Computed properties of Al4S2TeSe3 (P1)

This crystal was derived from Al2SSe2 (Imm2; itself a constructed crystal) by replacing 25% of the Se by Te in an ordered pattern.

The geometry is from r2SCAN (our DFT code, 500 eV cutoff). Single-point runs followed with G0W0@HSE06 (VASP).

Computing times, on virtual CPUs of a shared AMD EPYC server
Method | k-points | One run
r2SCAN (our DFT code) | 5×5×4 | 2.3 min on 1 CPU
MS2 (GPAW) | 5×5×4 | not given
SCAN+rVV10 (VASP) | 5×5×4 | not given
HSE06 (our DFT code) | 3×3×2 | 59 s on 1 CPU
G0W0@HSE06 (VASP) | 2×2×2 | not given
evGW@r2SCAN (VASP) | 2×2×2 | not given
One run is the wall time to compute the 10-atom cell from scratch, at fixed geometry with those k-points, plus any analysis of its bands, orbitals and charges, which differs between methods.

The G0W0@HSE06 gap is rough, as its basis and k-mesh aren't fully converged. Spin-orbit coupling is left out of the properties listed below, though the crystal holds Te. The formation energy's elemental references include the S8 molecule.

Method | Band gap (eV) | Formation energy (eV/atom) | Volume per atom (Å³) | Mean static permittivity
r2SCAN | 2.77 | −0.995 | 25.75 | 7.9
G0W0@HSE06 | 3.80 | n/a | n/a | n/a

In r2SCAN the gap is direct in this ordered cell; the valence edge is mainly S p; the conduction edge is mainly Al p. evGW@r2SCAN tends to overestimate gaps. The self-consistent evGW@r2SCAN in the program VASP gives a band gap of 4.03 eV.

At 0 K, r2SCAN finds no imaginary vibration at the zone centre. Its r2SCAN energy of mixing from Al2SSe2 and Al2STe2 in the Imm2 structure is +11 meV/atom.

data_Al4S2TeSe3
_symmetry_space_group_name_H-M 'P1'
_symmetry_Int_Tables_number 1
_cell_length_a 6.688
_cell_length_b 6.784
_cell_length_c 6.909
_cell_angle_alpha 101.34
_cell_angle_beta 99.91
_cell_angle_gamma 118.32
loop_
_atom_site_label
_atom_site_fract_x
_atom_site_fract_y
_atom_site_fract_z
Al1 0.6551 0.3545 0.4935
Al2 0.1564 0.8412 0.0029
Al3 0.3336 0.6483 0.4964
Al4 0.8476 0.1588 0.0098
S1 0.8913 0.8919 0.1141
S2 0.3839 0.3888 0.6066
Te1 0.7418 0.0486 0.6052
Se1 0.2117 0.5474 0.1206
Se2 0.0496 0.7198 0.6229
Se3 0.543 0.2145 0.1139